Relaxed structures from a DFT study of Ti on S's site in free-standing monolayer 1T-SnS2

They can include metastable forms and reference structures, such as a clean host or a free molecule. Learned potentials proposed many of the starting structures, and made any amorphous part.

A slab (S71Sn36Ti, charge -2), relaxed in r2SCAN+rVV10:
108
Lattice="21.931 0 0 -10.9655 18.9928 0 0 0 19" pbc="T T F"
S 19.857 1.048 7.697
S 2.143 1.073 7.703
S 11.087 16.72 7.911
S 5.593 1.098 8.169
S 9.163 1.062 8.233
S 12.774 1.058 8.234
S 16.343 1.098 8.164
S 0.007 4.317 8.207
S 12.809 13.659 8.235
S -7.27 16.847 8.181
S -3.615 16.869 8.218
S 0 16.868 8.25
S 7.187 16.912 8.216
S 18.362 4.186 8.349
S 7.303 4.261 8.295
S 10.96 4.254 8.271
S 14.607 4.264 8.26
S -1.832 7.388 8.341
S 9.125 7.415 8.341
S 12.789 7.406 8.31
S 16.473 7.369 8.325
S -3.644 10.534 8.318
S 0.006 10.53 8.335
S 14.642 10.54 8.305
S 10.949 10.569 8.337
S -5.462 13.686 8.259
S -1.812 13.688 8.276
S 1.828 13.679 8.299
S 5.476 13.696 8.328
S 3.633 16.861 8.264
S 3.594 4.193 8.376
S 1.84 7.39 8.363
S 5.459 7.374 8.374
S 3.648 10.539 8.359
S 7.303 10.564 8.379
S 9.119 13.703 8.353
Sn 0.032 0.094 8.524
Sn 3.698 0.062 9.516
Sn 18.237 0.077 9.516
Sn -9.142 15.834 9.586
Sn 7.329 0.002 9.684
Sn 10.972 0 9.707
Sn 14.617 0.001 9.703
Sn 5.483 3.167 9.746
Sn 9.141 3.169 9.725
Sn 12.786 3.167 9.713
Sn 16.44 3.174 9.703
Sn -7.304 12.676 9.74
Sn -3.647 12.654 9.75
Sn -5.457 15.834 9.692
Sn -1.818 15.82 9.709
Sn 1.829 15.823 9.734
Sn -1.695 3.011 9.795
Sn 1.682 3.044 9.757
Sn -3.62 6.274 9.808
Sn -0.003 6.269 9.786
Sn 3.619 6.282 9.848
Sn 7.302 6.341 9.81
Sn 10.962 6.349 9.774
Sn 14.628 6.339 9.767
Sn -5.471 9.482 9.781
Sn -1.821 9.469 9.806
Sn 1.826 9.472 9.827
Sn 5.471 9.489 9.837
Sn 9.136 9.525 9.825
Sn 12.795 9.514 9.779
Sn 0.007 12.646 9.768
Sn 3.66 12.662 9.799
Sn 7.306 12.697 9.84
Sn 10.967 12.703 9.784
Sn 5.485 15.843 9.763
Sn 9.14 15.91 9.801
S -9.169 18.125 11.027
Ti 0.119 0.774 11.094
S -7.314 14.841 11.135
S -5.483 17.956 11.094
S 5.498 17.98 11.14
S 3.81 1.987 11.171
S 18.103 2.041 11.153
S 7.352 2.101 11.173
S 10.964 2.111 11.179
S 14.566 2.117 11.163
S 9.151 5.268 11.231
S 12.786 5.273 11.21
S 16.422 5.263 11.229
S 14.621 8.443 11.244
S -5.487 11.628 11.224
S -1.832 11.613 11.239
S 12.809 11.627 11.226
S -3.639 14.781 11.184
S -0.014 14.779 11.202
S 3.632 14.79 11.228
S 11.172 14.8 11.217
S -1.826 17.938 11.165
S 1.819 17.958 11.185
S 9.281 18.474 11.151
S 1.8 5.242 11.285
S 5.5 5.249 11.272
S -1.813 5.258 11.276
S -3.67 8.43 11.261
S -0.005 8.42 11.269
S 3.652 8.418 11.303
S 7.327 8.439 11.294
S 10.972 8.444 11.26
S 1.819 11.61 11.264
S 5.475 11.602 11.287
S 9.162 11.638 11.29
S 7.194 14.751 11.302

A slab (S71Sn36Ti, charge -2, net moment 2 μB), relaxed in HSE06:
108
Lattice="21.9573 0 0 -10.9787 19.0156 0 0 0 19" pbc="T T F"
S 2.145 1.016 7.655
S 19.811 1.015 7.657
S 10.978 16.712 8.025
S 5.587 1.09 8.196
S 9.168 1.055 8.246
S 12.79 1.055 8.247
S 16.371 1.09 8.198
S -7.284 16.847 8.216
S 7.284 16.847 8.218
S -3.629 16.876 8.239
S 3.629 16.876 8.24
S 10.979 4.249 8.29
S 7.308 4.254 8.317
S 14.65 4.254 8.318
S 0 4.355 8.299
S 9.141 7.412 8.345
S 12.816 7.412 8.346
S 10.979 10.571 8.336
S -5.478 13.711 8.311
S -1.825 13.698 8.304
S 1.826 13.699 8.305
S 5.478 13.712 8.312
S 9.136 13.727 8.303
S 12.821 13.727 8.302
S 0 16.879 8.254
S -1.843 7.406 8.407
S 1.843 7.406 8.407
S 5.465 7.38 8.391
S 16.493 7.38 8.392
S 0 10.543 8.365
S -3.658 10.55 8.366
S 3.658 10.55 8.366
S 7.31 10.562 8.357
S 14.648 10.562 8.357
Sn 0 0.179 8.52
S 3.577 4.184 8.45
S 18.381 4.184 8.452
Sn 3.646 0.072 9.517
Sn 18.311 0.072 9.52
Sn 9.152 3.162 9.722
Sn 12.805 3.162 9.724
Sn -1.83 15.84 9.71
Sn 1.83 15.84 9.711
Sn -9.153 15.928 9.676
Sn -5.48 15.861 9.716
Sn 5.48 15.861 9.719
Sn 9.153 15.928 9.677
Sn -3.66 19.011 9.689
Sn 0 19.012 9.696
Sn 3.659 19.011 9.69
Sn 16.471 3.15 9.771
Sn 5.487 3.15 9.77
Sn 0 6.289 9.843
Sn 7.308 6.336 9.806
Sn 10.979 6.349 9.774
Sn 14.649 6.336 9.807
Sn -5.483 9.499 9.823
Sn -1.829 9.485 9.837
Sn 1.829 9.485 9.838
Sn 5.483 9.499 9.822
Sn 9.149 9.526 9.794
Sn 12.808 9.526 9.794
Sn -7.321 12.705 9.78
Sn -3.66 12.672 9.779
Sn 0 12.662 9.772
Sn 3.66 12.672 9.78
Sn 7.321 12.706 9.781
Sn 10.979 12.72 9.75
Sn -1.693 3.06 9.896
Sn 1.693 3.061 9.892
Sn -3.625 6.29 9.876
Sn 3.625 6.29 9.875
Ti 0.001 0.632 11.136
S 10.979 14.895 11.141
S -5.484 17.962 11.086
S -1.822 17.957 11.146
S 1.822 17.957 11.147
S 5.484 17.962 11.088
S -9.118 18.096 11.076
S 9.118 18.095 11.079
S 3.882 1.957 11.212
S 18.075 1.957 11.214
S 7.387 2.101 11.166
S 10.978 2.105 11.163
S 14.571 2.101 11.168
S 9.167 5.275 11.212
S 12.791 5.275 11.212
S 10.979 8.465 11.238
S -5.503 11.643 11.244
S -1.832 11.633 11.245
S 1.832 11.633 11.246
S 5.503 11.643 11.244
S 9.166 11.658 11.227
S 12.791 11.658 11.227
S -7.337 14.838 11.174
S -3.65 14.799 11.186
S 0 14.798 11.18
S 3.65 14.798 11.187
S 7.337 14.837 11.176
S -1.822 5.318 11.345
S 1.822 5.317 11.343
S 5.523 5.264 11.269
S 16.434 5.264 11.27
S -3.682 8.462 11.293
S 0 8.458 11.285
S 3.683 8.461 11.293
S 7.34 8.464 11.258
S 14.617 8.465 11.258

A slab (S71Sn36Ti, charge -2), relaxed in HSE06:
108
Lattice="21.9573 0 0 -10.9787 19.0156 0 0 0 19" pbc="T T F"
S 2.125 1.045 7.685
S 19.885 1 7.681
S 11.129 16.721 7.897
S 5.586 1.087 8.136
S 16.346 1.097 8.117
S 0.006 4.34 8.143
S 12.783 1.049 8.193
S 9.166 1.055 8.192
S 10.967 4.25 8.214
S 7.308 4.257 8.242
S 14.619 4.263 8.194
S 12.8 7.414 8.246
S 16.491 7.375 8.249
S 14.657 10.549 8.249
S -3.65 10.553 8.246
S -5.472 13.709 8.22
S -1.818 13.711 8.223
S 12.825 13.66 8.217
S -7.29 16.873 8.191
S -3.631 16.886 8.187
S -0.002 16.888 8.215
S 7.178 16.946 8.229
S 3.598 4.193 8.322
S 18.385 4.186 8.286
S -1.836 7.405 8.262
S 1.846 7.407 8.287
S 5.47 7.386 8.311
S 9.135 7.425 8.288
S 0.006 10.552 8.261
S 3.659 10.562 8.298
S 10.962 10.584 8.312
S 1.833 13.705 8.254
S 5.49 13.719 8.314
S 3.632 16.877 8.252
S 7.315 10.584 8.351
S 9.137 13.734 8.403
Sn 0.026 0.044 8.511
Sn 3.686 0.068 9.489
Sn 18.237 0.084 9.465
Sn 7.329 0 9.637
Sn 12.795 3.166 9.643
Sn 16.449 3.182 9.619
Sn 12.797 15.819 9.568
Sn 10.978 0 9.654
Sn -1.702 3.034 9.738
Sn 1.689 3.083 9.68
Sn 5.491 3.165 9.688
Sn 9.149 3.168 9.659
Sn -3.625 6.287 9.718
Sn -0.004 6.292 9.7
Sn 7.309 6.345 9.736
Sn 14.645 6.344 9.681
Sn 10.972 6.352 9.698
Sn -5.478 9.49 9.693
Sn -1.825 9.485 9.71
Sn 1.83 9.49 9.735
Sn 12.814 9.514 9.71
Sn -7.31 12.68 9.691
Sn -3.653 12.668 9.676
Sn 0.006 12.663 9.692
Sn 3.666 12.68 9.743
Sn -1.824 15.838 9.654
Sn 1.826 15.841 9.687
Sn -5.464 15.85 9.656
Sn 3.649 19.013 9.661
Sn 3.622 6.3 9.767
Sn 5.477 9.5 9.765
Sn 9.146 9.531 9.776
Sn 7.313 12.71 9.83
Sn 10.986 12.704 9.781
Sn 5.496 15.86 9.757
Sn 9.158 15.934 9.911
Ti 0.156 0.83 11.04
S -5.492 17.974 11.039
S -9.178 18.173 11.015
S 3.832 1.992 11.109
S 18.091 2.042 11.063
S 7.368 2.107 11.102
S 10.971 2.118 11.101
S 14.576 2.129 11.082
S 9.159 5.269 11.142
S 12.802 5.277 11.115
S 16.442 5.274 11.127
S 14.645 8.438 11.146
S -5.481 11.626 11.138
S -1.834 11.62 11.141
S -7.295 14.842 11.085
S -3.639 14.788 11.113
S -0.02 14.791 11.127
S -1.832 17.958 11.098
S 1.807 17.978 11.123
S 5.492 18.015 11.103
S -1.82 5.294 11.183
S 1.8 5.283 11.194
S 5.502 5.261 11.18
S -3.673 8.444 11.154
S -0.008 8.441 11.16
S 3.653 8.432 11.204
S 7.326 8.435 11.211
S 10.992 8.437 11.179
S 1.814 11.618 11.172
S 5.459 11.585 11.221
S 12.851 11.592 11.166
S 11.279 14.735 11.239
S 3.607 14.801 11.172
S 9.301 18.696 11.237
S 9.172 11.617 11.256
S 7.127 14.714 11.319

A slab (S71Sn36Ti), relaxed in r2SCAN+rVV10:
108
Lattice="21.931 0 0 -10.9655 18.9928 0 0 0 19" pbc="T T F"
S 1.968 0.973 7.836
S 19.963 0.977 7.834
S -0.001 4.382 7.836
S 5.518 1.079 8.157
S 9.145 1.058 8.169
S 12.785 1.059 8.168
S 16.413 1.081 8.155
S 7.314 4.234 8.183
S 10.966 4.227 8.175
S 14.617 4.235 8.186
S -1.868 7.406 8.161
S 1.865 7.405 8.157
S 5.495 7.385 8.184
S 9.14 7.389 8.185
S 12.793 7.389 8.189
S 16.436 7.386 8.191
S -3.663 10.558 8.177
S -0.002 10.562 8.161
S 3.661 10.557 8.17
S 7.316 10.55 8.178
S 10.967 10.552 8.191
S 14.617 10.551 8.185
S -5.483 13.708 8.179
S -1.83 13.716 8.173
S 1.827 13.716 8.169
S 5.482 13.708 8.171
S 9.148 13.708 8.19
S 12.786 13.708 8.194
S -7.315 16.838 8.163
S 7.315 16.839 8.157
S -3.648 16.876 8.161
S -0.001 16.883 8.168
S 3.646 16.877 8.156
Ti 0 2.11 8.346
S 3.621 4.202 8.29
S 18.309 4.203 8.293
S 10.967 16.919 8.296
Sn 3.649 0.004 9.539
Sn 18.281 0.004 9.536
Sn 0 6.325 9.539
Sn 10.965 -0.001 9.635
Sn 9.146 3.166 9.64
Sn 12.784 3.166 9.641
Sn -5.487 9.504 9.65
Sn -1.827 9.503 9.631
Sn 1.826 9.503 9.627
Sn 5.487 9.505 9.642
Sn -3.654 12.663 9.645
Sn 0 12.663 9.634
Sn 3.654 12.663 9.637
Sn 7.306 12.655 9.645
Sn -5.477 15.826 9.633
Sn -1.827 15.827 9.634
Sn 1.826 15.827 9.63
Sn 5.477 15.826 9.625
Sn -3.651 18.99 9.627
Sn 3.65 18.99 9.623
Sn 5.516 3.172 9.661
Sn 16.415 3.172 9.662
Sn 7.319 6.336 9.66
Sn 10.966 6.335 9.65
Sn 14.613 6.336 9.665
Sn 3.678 6.357 9.661
Sn 18.254 6.357 9.667
Sn 9.14 9.496 9.652
Sn 12.79 9.496 9.656
Sn -7.306 12.655 9.652
Sn 10.965 12.653 9.669
Sn 9.126 15.796 9.666
Sn 12.805 15.796 9.671
Sn 1.918 3.219 9.917
Sn 20.013 3.217 9.917
Sn 10.966 18.889 9.919
S 7.332 2.111 11.11
S 10.965 2.109 11.107
S 14.598 2.109 11.11
S 5.496 5.284 11.137
S 9.145 5.275 11.115
S 12.785 5.274 11.117
S 16.435 5.282 11.141
S 0.001 8.424 11.061
S 7.312 8.448 11.117
S 10.964 8.44 11.121
S 14.618 8.447 11.123
S -3.664 8.461 11.118
S 3.665 8.461 11.111
S -5.48 11.608 11.118
S -1.825 11.607 11.105
S 1.827 11.607 11.101
S 5.48 11.608 11.11
S 9.132 11.601 11.121
S 12.797 11.601 11.125
S -7.298 14.755 11.121
S -3.653 14.775 11.105
S 0.001 14.773 11.1
S 3.654 14.775 11.099
S 7.296 14.755 11.114
S 10.964 14.758 11.145
S -5.497 17.949 11.061
S -1.828 17.938 11.1
S 1.829 17.937 11.097
S 5.497 17.947 11.056
S 3.741 2.032 11.162
S 18.189 2.03 11.161
S -1.8 5.39 11.164
S 1.801 5.391 11.162
S -9.026 17.907 11.166
S 9.024 17.906 11.163

A slab (S71Sn36Ti), relaxed in HSE06:
108
Lattice="21.9573 0 0 -10.9787 19.0156 0 0 0 19" pbc="T T F"
S 1.959 0.98 7.844
S 0.002 4.379 7.849
S 19.994 0.981 7.85
S -3.656 16.901 8.147
S 5.52 1.09 8.165
S 9.155 1.068 8.173
S 12.804 1.068 8.176
S 16.437 1.089 8.172
S 7.324 4.244 8.212
S 10.979 4.237 8.203
S 14.634 4.242 8.213
S -1.873 7.405 8.169
S 1.874 7.406 8.172
S 5.506 7.392 8.215
S 9.151 7.397 8.223
S 12.805 7.397 8.221
S 16.451 7.39 8.211
S -3.672 10.563 8.174
S 0.001 10.568 8.152
S 3.673 10.564 8.18
S 7.328 10.559 8.207
S 10.978 10.562 8.223
S 14.628 10.558 8.201
S -5.497 13.723 8.172
S -1.833 13.73 8.151
S 1.836 13.731 8.156
S 5.497 13.723 8.181
S 9.16 13.722 8.216
S 12.795 13.721 8.212
S -7.333 16.859 8.166
S 0.002 16.908 8.153
S 3.658 16.901 8.155
S 7.332 16.86 8.175
S 3.631 4.211 8.318
S 18.327 4.209 8.32
S 10.977 16.935 8.32
Ti -0.001 2.113 8.376
Sn 3.648 0.007 9.524
Sn 18.31 0.008 9.532
Sn 0 6.324 9.529
Sn 10.979 -0.002 9.616
Sn 9.158 3.169 9.646
Sn 12.799 3.169 9.647
Sn -5.493 9.516 9.645
Sn -1.828 9.512 9.611
Sn 1.828 9.513 9.614
Sn -7.314 12.67 9.644
Sn -3.658 12.678 9.614
Sn 0 12.678 9.599
Sn 3.658 12.678 9.621
Sn -5.484 15.846 9.606
Sn -1.829 15.846 9.596
Sn 1.829 15.846 9.601
Sn 5.484 15.846 9.617
Sn -3.656 19.011 9.607
Sn 3.656 19.012 9.614
Sn 5.524 3.176 9.671
Sn 16.432 3.176 9.674
Sn 7.328 6.344 9.682
Sn 10.979 6.342 9.671
Sn 14.629 6.344 9.68
Sn 3.684 6.367 9.675
Sn 18.274 6.366 9.673
Sn 5.494 9.516 9.651
Sn 9.152 9.506 9.674
Sn 12.806 9.507 9.671
Sn 7.314 12.67 9.652
Sn 10.979 12.667 9.682
Sn 9.136 15.813 9.677
Sn 12.821 15.812 9.672
Sn 1.924 3.227 9.928
Sn 20.032 3.224 9.932
Sn 10.979 18.906 9.928
S -0.001 8.435 11.03
S -0.001 14.79 11.048
S -5.503 17.967 11.023
S 5.503 17.968 11.033
S 3.747 2.027 11.149
S 7.343 2.103 11.093
S 10.978 2.102 11.089
S 14.613 2.104 11.098
S 5.502 5.288 11.138
S 9.156 5.275 11.117
S 12.802 5.276 11.117
S 16.456 5.29 11.137
S -3.664 8.478 11.095
S 3.663 8.477 11.1
S 7.318 8.46 11.12
S 10.98 8.451 11.126
S 14.641 8.461 11.116
S -5.479 11.627 11.087
S -1.825 11.625 11.058
S 1.823 11.624 11.062
S 5.48 11.626 11.095
S 9.141 11.618 11.12
S 12.819 11.618 11.116
S -7.298 14.774 11.093
S -3.654 14.793 11.056
S 3.652 14.793 11.064
S 7.299 14.774 11.102
S 10.981 14.776 11.138
S -1.83 17.952 11.056
S 1.828 17.953 11.061
S 18.209 2.029 11.156
S -1.801 5.402 11.154
S 1.8 5.399 11.154
S -9.03 17.926 11.15
S 9.034 17.928 11.156

A slab (S71Sn36Ti, charge +2, net moment 2 μB), relaxed in HSE06:
108
Lattice="21.9573 0 0 -10.9787 19.0156 0 0 0 19" pbc="T T F"
S 1.959 0.677 7.489
S 4.004 4.478 7.823
S 19.881 0.991 8.143
S -7.292 16.759 8.13
S 10.933 16.752 8.098
S 5.41 1.136 8.207
Sn 2.247 2.911 8.246
S 7.518 4.311 8.163
S 7.246 16.819 8.239
S 9.128 1.075 8.324
S 5.516 7.435 8.301
S 9.234 7.412 8.327
S 7.347 10.54 8.323
S 11.031 10.511 8.347
S 3.659 10.577 8.339
S 12.83 13.628 8.265
S -5.473 13.681 8.337
S 1.796 13.742 8.334
S 5.47 13.698 8.29
S 9.146 13.656 8.267
S -3.688 16.928 8.305
S -0.042 16.923 8.342
S 3.607 16.904 8.316
S 12.782 1.075 8.381
S 16.403 1.065 8.381
S 11.062 4.234 8.377
S 12.903 7.36 8.433
S 14.703 10.487 8.413
S -0.015 10.576 8.426
S -1.859 13.741 8.367
S 0.259 4.183 8.451
S 14.716 4.22 8.48
S 16.59 7.314 8.546
S 1.767 7.44 8.46
S -3.642 10.525 8.453
S 18.441 4.161 8.63
S -1.747 7.369 8.595
Sn 5.673 3.295 9.411
Sn -7.429 18.9 9.422
Sn 10.869 18.889 9.37
Sn 12.786 15.761 9.616
Sn 7.393 6.393 9.716
Sn -5.512 15.831 9.728
Sn 5.445 15.798 9.732
Sn 9.108 15.772 9.67
Sn 7.215 18.875 9.722
Sn 7.3 0.005 9.756
Sn 10.956 0 9.805
Sn 9.212 3.178 9.77
Sn 11.039 6.338 9.839
Sn 3.686 6.443 9.751
Sn 9.194 9.507 9.798
Sn 5.527 9.553 9.787
Sn 10.99 12.633 9.753
Sn 14.655 12.635 9.798
Sn -3.673 12.698 9.844
Sn -0.011 12.728 9.823
Sn 3.663 12.712 9.77
Sn 7.325 12.659 9.756
Sn -1.856 15.867 9.791
Sn 1.803 15.854 9.779
Sn 3.615 18.985 9.813
Sn 12.829 3.156 9.876
Sn -5.45 9.469 9.933
Sn 12.851 9.481 9.854
Sn -1.836 9.594 9.944
Sn 1.879 9.642 9.862
Sn 20.01 2.759 9.978
Sn 16.451 3.11 9.956
Sn 14.703 6.313 9.952
Sn -3.561 6.277 10.057
Sn 0.064 6.698 10.185
S 2.747 2.34 10.565
Ti 0.583 3.668 10.765
S -9.187 17.979 10.926
S 5.441 5.167 11.048
S 7.192 2.177 11.098
S 10.978 14.795 11.126
S 9.167 17.922 11.059
S -5.654 18.08 11.065
S 9.122 5.276 11.219
S 7.331 8.423 11.226
S 5.507 11.639 11.229
S 9.161 11.613 11.226
S -7.36 14.821 11.162
S 3.65 14.793 11.224
S 7.323 14.771 11.178
S -3.713 14.864 11.243
S 5.453 17.865 11.222
S -1.897 17.992 11.241
S 10.93 2.102 11.278
S 14.591 2.051 11.34
S 12.819 5.257 11.342
S 10.993 8.439 11.284
S 3.725 8.485 11.252
S -5.481 11.636 11.311
S 12.815 11.624 11.254
S -1.841 11.722 11.329
S 1.87 11.718 11.283
S -0.025 14.834 11.257
S 1.788 17.944 11.259
S 18.157 1.869 11.381
S 16.537 5.211 11.442
S 1.919 5.537 11.421
S -3.584 8.44 11.43
S 14.666 8.438 11.369
S -1.44 5.299 11.511
S 0.07 8.76 11.48

A slab (S71Sn36Ti, charge +2), relaxed in HSE06:
108
Lattice="21.9573 0 0 -10.9787 19.0156 0 0 0 19" pbc="T T F"
S 2.137 0.555 7.371
S 4.099 4.479 7.748
Sn 2.453 2.778 8.01
S 19.798 0.92 8.081
S 5.502 1.108 8.225
S 0.35 3.938 8.213
S 7.565 4.309 8.185
S -7.253 16.718 8.203
S 5.506 7.445 8.333
S 7.235 16.797 8.322
S 10.955 16.969 8.311
S 9.168 1.054 8.387
S 12.773 1.059 8.449
S 16.341 1.056 8.392
S 11.06 4.238 8.415
S 9.216 7.441 8.361
S 12.846 7.402 8.439
S 16.461 7.42 8.433
S 7.328 10.572 8.405
S 11.003 10.565 8.403
S -5.448 13.674 8.426
S 5.454 13.694 8.415
S 9.15 13.726 8.373
S 12.809 13.697 8.358
S -3.645 16.889 8.388
S 3.605 16.877 8.427
S 14.663 4.24 8.464
S 18.351 4.235 8.474
S 1.699 7.41 8.549
S -3.621 10.514 8.537
S 3.636 10.561 8.457
S 14.669 10.551 8.451
S -1.831 13.707 8.495
S 1.797 13.708 8.481
S -0.017 16.89 8.455
S -0.024 10.532 8.571
S -1.702 7.28 8.737
Sn 5.72 3.269 9.413
Sn -7.398 18.881 9.442
Sn -0.062 0.148 9.677
Sn 19.939 2.791 9.718
Sn 3.683 6.386 9.734
Sn 7.39 6.386 9.74
Sn 12.779 15.835 9.73
Sn 7.221 18.902 9.713
Sn 9.224 3.173 9.819
Sn 18.191 6.372 9.833
Sn 9.175 9.534 9.849
Sn 10.977 12.689 9.837
Sn -5.494 15.831 9.819
Sn 9.145 15.868 9.78
Sn -3.645 19.008 9.808
Sn 16.415 3.117 9.901
Sn 12.814 3.16 9.913
Sn 14.625 6.338 9.923
Sn 11.009 6.355 9.869
Sn 5.518 9.543 9.868
Sn 12.813 9.525 9.885
Sn -7.322 12.687 9.869
Sn -3.669 12.692 9.949
Sn 3.666 12.696 9.911
Sn 7.33 12.695 9.856
Sn 1.814 15.839 9.911
Sn 5.458 15.809 9.853
Sn -1.84 15.851 9.902
Sn -0.011 19.005 9.894
Sn 3.612 18.987 9.883
Sn -5.499 9.532 9.955
Sn 1.876 9.591 9.982
Sn -0.007 12.701 9.974
Sn -1.846 9.557 10.068
S 2.866 2.299 10.412
Ti 0.588 3.325 10.379
Sn 0.114 6.602 10.379
S 5.47 5.144 11.039
S 7.223 2.181 11.14
S -9.068 17.98 11.056
S -5.611 18.093 11.112
S 1.967 5.2 11.211
S 10.98 14.831 11.237
S 9.132 18.018 11.166
S 18.218 1.995 11.297
S 10.944 2.12 11.342
S 9.127 5.289 11.256
S 3.705 8.389 11.313
S 7.323 8.408 11.273
S 10.98 8.455 11.32
S 5.511 11.616 11.334
S 9.157 11.626 11.303
S 12.804 11.641 11.316
S -7.344 14.823 11.253
S 7.338 14.806 11.282
S -3.701 14.851 11.347
S 5.478 17.93 11.282
S -1.878 17.992 11.329
S 14.608 2.1 11.368
S -1.137 4.806 11.418
S 12.811 5.284 11.362
S 16.535 5.257 11.353
S -3.654 8.372 11.424
S 14.644 8.442 11.365
S -5.501 11.631 11.385
S 1.868 11.665 11.418
S -0.018 14.818 11.39
S 3.661 14.793 11.355
S 1.804 17.959 11.359
S -1.855 11.677 11.456
S 0.047 8.678 11.629

A slab (S71Sn36Ti, charge +1, net moment 1 μB), relaxed in HSE06:
108
Lattice="21.9573 0 0 -10.9787 19.0156 0 0 0 19" pbc="T T F"
S -0.1 4.301 7.672
S 2.006 0.786 7.817
S 18.058 4.34 7.807
S 3.8 4.282 7.965
S -1.877 7.398 8.008
S 16.373 7.456 8.043
S 16.436 1.036 8.097
S 20.147 1.029 8.07
S 14.546 4.238 8.086
S 1.848 7.359 8.1
S 5.498 7.407 8.147
S 12.754 7.424 8.14
S 0.011 10.544 8.13
S -3.675 10.558 8.127
S 5.511 1.042 8.193
S 9.145 1.044 8.184
S 12.783 1.049 8.155
S 7.327 4.224 8.156
S 10.94 4.23 8.163
S 9.136 7.419 8.166
S 3.659 10.557 8.17
S 7.321 10.598 8.2
S 10.954 10.607 8.207
S 14.598 10.597 8.164
S -5.485 13.705 8.182
S -1.823 13.709 8.164
S 1.84 13.716 8.176
S 5.503 13.745 8.208
S 12.774 13.774 8.247
S -7.303 16.793 8.173
S -3.644 16.875 8.178
S 0.006 16.885 8.173
S 3.665 16.881 8.171
S 7.354 16.906 8.221
S 9.169 13.811 8.274
S 10.996 17.113 8.454
Sn 1.797 3.031 8.665
Sn 19.871 3.245 8.973
Sn -0.041 6.325 9.392
Sn 18.204 6.378 9.389
Sn 16.363 3.155 9.483
Sn 14.584 6.354 9.542
Sn -1.845 9.505 9.544
Sn -7.307 18.904 9.532
Sn 18.303 0.022 9.591
Sn 5.524 3.158 9.588
Sn 9.144 3.16 9.632
Sn 12.764 3.167 9.597
Sn 3.683 6.326 9.558
Sn 7.329 6.348 9.6
Sn 10.955 6.349 9.614
Sn 1.821 9.502 9.597
Sn 5.489 9.522 9.623
Sn 9.138 9.529 9.643
Sn 12.779 9.527 9.625
Sn 16.436 9.52 9.573
Sn -3.657 12.658 9.614
Sn 0.002 12.664 9.609
Sn 3.663 12.68 9.637
Sn -5.464 15.805 9.643
Sn -1.818 15.824 9.621
Sn 1.833 15.836 9.627
Sn -3.633 18.981 9.644
Sn -0.001 18.998 9.624
Sn 3.642 19.006 9.589
Sn 7.325 12.713 9.673
Sn 10.966 12.705 9.704
Sn 14.631 12.678 9.65
Sn -9.142 15.848 9.738
Sn 5.496 15.866 9.656
Sn 9.171 15.922 9.771
Sn 0.084 0.203 10.02
S -1.743 5.019 10.71
S 18.339 2.245 10.827
S 16.496 5.278 10.906
S 14.63 2.137 11.021
S 1.766 5.294 11.022
S 5.451 5.254 11.024
S 12.807 5.288 11.039
S -0.049 8.349 10.952
S -3.651 8.358 10.959
S 3.625 8.405 11.035
S 14.637 8.431 11.028
S -1.828 11.567 11.043
S 3.681 2.046 11.093
S 7.308 2.115 11.079
S 10.972 2.111 11.075
S 9.128 5.286 11.069
S 7.293 8.437 11.074
S 10.964 8.448 11.079
S -5.471 11.57 11.067
S 1.812 11.585 11.065
S 5.469 11.612 11.094
S 9.129 11.62 11.126
S 12.811 11.608 11.11
S -7.273 14.739 11.123
S -3.633 14.754 11.082
S 0.004 14.765 11.072
S 3.651 14.791 11.09
S 7.296 14.813 11.142
S -5.465 17.943 11.055
S -1.809 17.938 11.087
S 1.832 17.961 11.068
S 5.474 18.017 11.057
S 10.988 14.801 11.197
S -8.921 17.896 11.201
S 9.038 18.039 11.206
Ti 1.586 2.982 11.328
